Relaxed structures from a DFT study of the aqueous equilibrium [Cu(H3SiO4)(H2O)5]⁺ + H3SiO4⁻ ⇌ [Cu(H3SiO4)2(H2O)3] + 2 H2O; ligand, in any protonation state: silicate

They can include metastable forms and fragments. Learned potentials proposed many of the starting structures.

A dissolved species (1 Cu, 12 H, 11 O and 2 Si atoms, doublet), relaxed in B3LYP-D4 in a continuum of water:
26
pbc="F F F"
Cu -0.971 -0.122 -1.004
O -0.32 -1.371 0.346
Si -0.073 -1.067 1.893
O -1.126 0.176 2.274
O -0.327 -2.328 2.917
O 1.474 -0.637 2.24
O 3.298 -0.444 -2.461
Si 2.017 -0.515 -1.425
O 0.603 -0.202 -2.11
O 2.139 -2.054 -0.843
O 2.293 0.552 -0.172
O -0.116 1.894 0.178
O -2.705 0.075 0.057
O -1.907 0.805 -2.563
H -0.515 1.762 1.059
H -1.228 1.102 -3.193
H -2.411 0.204 0.99
H 1.318 -2.254 -0.348
H 1.944 -0.205 1.492
H 1.582 1.223 -0.067
H -1.224 -2.691 2.971
H 3.548 0.426 -2.804
H -3.234 0.857 -0.169
H -1.23 0.448 3.199
H -0.403 2.771 -0.118
H -2.426 1.595 -2.337

A dissolved species (1 Cu, 10 H, 10 O and 2 Si atoms, doublet), relaxed in B3LYP-D4 in a continuum of water:
23
pbc="F F F"
Cu 1.103 0.872 -0.002
O -0.373 1.804 0.765
Si -1.678 1.084 1.348
O -1.318 -0.167 2.358
O -2.636 0.413 0.16
O -2.672 2.128 2.145
O 0.005 -3.551 0.258
Si 0.021 -2.066 -0.454
O 0.548 -0.901 0.511
O -1.519 -1.853 -0.966
O 1.062 -2.088 -1.751
O 2.52 0.09 -1.216
O 2.055 2.656 -0.152
H -0.561 -0.662 1.966
H -2.931 1 -0.553
H -2.269 2.723 2.795
H 0.855 -3.93 0.527
H -1.986 -1.055 -0.621
H 0.879 -2.637 -2.528
H 2.794 0.658 -1.955
H 2.147 -0.738 -1.614
H 1.421 3.385 -0.043
H 2.534 2.834 -0.979

A dissolved species (1 Cu, 14 H, 12 O and 2 Si atoms, doublet), relaxed in B3LYP-D4 in a continuum of water:
29
pbc="F F F"
Cu -0.447 -0.304 -0.102
O -0.163 -0.83 -1.927
Si 0.243 0.149 -3.117
O 1.708 0.905 -2.871
O -0.832 1.385 -3.296
O 0.431 -0.626 -4.563
O -0.832 0.143 1.731
Si 0.203 0.391 2.903
O 1.295 1.541 2.415
O -0.442 0.982 4.299
O 1.001 -1.032 3.225
O 1.443 -1.757 0.564
O -2.285 1.279 -0.946
O -1.836 -1.881 0.061
O 0.768 1.397 -0.259
H -1.803 -2.291 0.94
H 1.196 -2.663 0.327
H 1.443 1.333 -0.963
H -2.383 2.065 -0.385
H 2.097 1.704 2.933
H 2.501 0.35 -2.917
H 1.654 -1.053 3.941
H -1.439 1.476 -2.527
H -1.054 0.416 4.794
H -0.285 -1.211 -4.852
H -1.631 -2.592 -0.569
H 1.215 1.566 0.6
H -3.172 0.887 -0.983
H 1.407 -1.729 1.543

A dissolved species (1 Cu, 12 H, 11 O and 2 Si atoms, doublet), relaxed in B3LYP-D4 in a continuum of water:
26
pbc="F F F"
Cu -1.074 -0.529 -0.771
O -0.824 -0.249 1.144
Si 0.439 -0.676 2.022
O 0.107 -1.208 3.543
O 1.117 -1.989 1.251
O 1.53 0.546 2.181
O -1.238 1.336 -1.216
Si -0.503 2.42 -0.292
O -0.651 3.972 -0.825
O -1.139 2.525 1.228
O 1.12 2.052 -0.167
O 1.357 -0.495 -1.276
O -0.918 -2.543 -0.47
O -1.818 -0.945 -2.627
H -0.108 -0.549 4.22
H 1.816 -2.498 1.689
H 1.517 1.197 1.444
H -0.222 4.205 -1.661
H -1.255 1.611 1.562
H 1.379 1.26 -0.687
H 1.71 -1.178 -0.678
H 1.64 -0.75 -2.167
H -0.716 -3.058 -1.269
H -0.139 -2.65 0.127
H -1.749 -0.151 -3.184
H -1.378 -1.657 -3.12

A dissolved species (1 Cu, 10 H, 10 O and 2 Si atoms, doublet), relaxed in B3LYP-D4 in a continuum of water:
23
pbc="F F F"
Cu 1.096 0.88 -0.006
O -0.386 1.804 0.76
Si -1.686 1.075 1.344
O -1.316 -0.17 2.357
O -2.639 0.392 0.159
O -2.688 2.113 2.138
O 0.029 -3.55 0.271
Si 0.035 -2.068 -0.449
O 0.556 -0.897 0.509
O -1.507 -1.868 -0.961
O 1.074 -2.092 -1.748
O 2.497 0.117 -1.25
O 2.058 2.66 -0.12
H -0.555 -0.661 1.967
H -2.944 0.975 -0.553
H -2.288 2.722 2.777
H 0.882 -3.922 0.542
H -1.979 -1.072 -0.619
H 0.887 -2.638 -2.526
H 2.735 0.687 -2
H 2.131 -0.721 -1.634
H 1.43 3.397 -0.035
H 2.578 2.837 -0.923

A dissolved species with 12 outer waters (1 Cu, 36 H, 23 O and 2 Si atoms, doublet), relaxed in B3LYP-D4 in a continuum of water:
62
pbc="F F F"
Cu -0.998 -0.754 -0.286
O -0.325 -1.838 1.182
Si -0.21 -1.435 2.734
O -1.157 -0.084 2.926
O -0.638 -2.608 3.783
O 1.343 -1.085 3.185
O 3.35 -0.517 -1.432
Si 2.114 -0.727 -0.367
O 0.706 -0.396 -1.067
O 2.26 -2.295 0.107
O 2.327 0.262 0.951
O 0.358 1.941 1.565
O -2.698 -0.306 0.723
O -1.947 -0.34 -1.994
H -0.287 1.369 2.028
H -1.349 -0.177 -2.781
H -2.388 -0.074 1.631
H 1.439 -2.575 0.561
H 1.868 -0.607 2.503
H 1.608 0.946 1.099
H -1.499 -3.076 3.618
H 3.504 0.414 -1.734
H -3.087 0.51 0.322
H -1.248 0.299 3.845
H -0.143 2.375 0.836
H -2.509 0.461 -1.874
O 2.085 -1.221 -3.965
H 2.577 -1.004 -3.146
H 2.693 -0.996 -4.686
O -3.288 1.779 -0.902
H -2.535 2.414 -0.787
H -4.076 2.303 -1.106
O 0.665 1.947 -2.316
H 0.272 1.672 -3.168
H 0.669 1.083 -1.809
O -1.159 0.959 5.38
H -1.657 0.448 6.036
H -0.205 0.771 5.572
O -0.382 0.076 -4.12
H 0.479 -0.405 -4.097
H -0.792 -0.124 -4.993
O 3.4 2.103 -2.222
H 3.83 2.34 -3.057
H 2.425 2.173 -2.381
O -2.888 -3.947 3.115
H -3.677 -3.383 3.096
H -2.619 -4.05 2.167
O 1.495 0.308 5.588
H 1.547 -0.179 4.732
H 2.073 1.078 5.474
O -1.558 -0.479 -6.566
H -1.703 0.322 -7.095
H -2.441 -0.87 -6.474
O 4.234 2.356 0.486
H 3.677 1.61 0.785
H 4.026 2.411 -0.468
O -0.977 3.14 -0.559
H -0.39 2.803 -1.29
H -0.921 4.106 -0.591
O -1.754 -4.088 0.631
H -1.199 -3.282 0.793
H -2.321 -3.855 -0.12

A dissolved species with 12 outer waters (1 Cu, 38 H, 24 O and 2 Si atoms, doublet), relaxed in B3LYP-D4 in a continuum of water:
65
pbc="F F F"
Cu -0.475 0.544 0.049
O 0.079 0.254 -1.751
Si 0.571 1.366 -2.793
O 2.016 2.038 -2.4
O -0.506 2.621 -2.869
O 0.722 0.684 -4.29
O -1.028 0.81 1.858
Si -0.107 0.635 3.153
O 1.241 1.568 3.054
O -0.926 1.058 4.513
O 0.333 -0.969 3.224
O 1.361 -1.201 0.68
O -2.281 1.937 -0.837
O -1.675 -1.218 -0.089
O 0.865 2.153 0.319
H -1.887 -1.577 0.812
H 1.095 -1.938 0.107
H 1.614 2.166 -0.305
H -2.816 2.093 -0.03
H 2.144 1.149 3.171
H 2.784 1.411 -2.284
H 1.022 -1.264 3.87
H -1.168 2.614 -2.143
H -1.848 0.707 4.518
H -0.105 0.222 -4.567
H -1.123 -1.894 -0.53
H 1.225 2.086 1.231
H -2.768 1.258 -1.353
H 1.018 -1.39 1.58
O -3.405 1.884 1.779
H -2.471 1.526 1.873
H -3.394 2.752 2.21
O 2.502 -1.557 -3.637
H 1.875 -1.998 -3.025
H 1.958 -0.85 -4.041
O 0.348 -2.328 -1.877
H -0.261 -2.71 -2.526
H 0.232 -1.331 -1.942
O -1.804 -0.38 -4.661
H -2.023 -1.179 -5.162
H -2.285 -0.455 -3.802
O 3.608 0.397 3.307
H 3.805 0.078 2.396
H 3.35 -0.401 3.815
O -2.086 -2.107 2.455
H -2.251 -3.052 2.592
H -1.183 -1.935 2.809
O -3.166 -0.309 -2.247
H -2.783 -0.792 -1.481
H -4.097 -0.575 -2.288
O 3.984 0.24 -2.083
H 3.55 -0.499 -2.57
H 3.989 -0.027 -1.137
O -3.443 -0.077 3.969
H -3.098 -0.85 3.472
H -3.659 0.574 3.27
O 2.418 -1.696 4.805
H 2.36 -1.534 5.761
H 2.703 -2.62 4.722
O 3.939 -0.482 0.651
H 4.494 -1.276 0.692
H 3.003 -0.819 0.649
O -2.234 2.41 -5.123
H -2.211 1.433 -5.146
H -1.639 2.618 -4.373
